Relaxed crystal structures

CaNi2Al (Fm-3m), relaxed in r2SCAN:
{"group": "Fm-3m", "cell": {"a": 6.231}, "sites": [["Ca", "4a", 0, 0, 0], ["Ni", "8c", 0.25, 0.25, 0.25], ["Al", "4b", 0.5, 0.5, 0.5]]}

TaNi4Al3 (Im-3m), relaxed in r2SCAN:
{"group": "Im-3m", "cell": {"a": 5.857}, "sites": [["Ta", "2a", 0, 0, 0], ["Ni", "8c", 0.25, 0.25, 0.25], ["Al", "6b", 0, 0.5, 0.5]]}
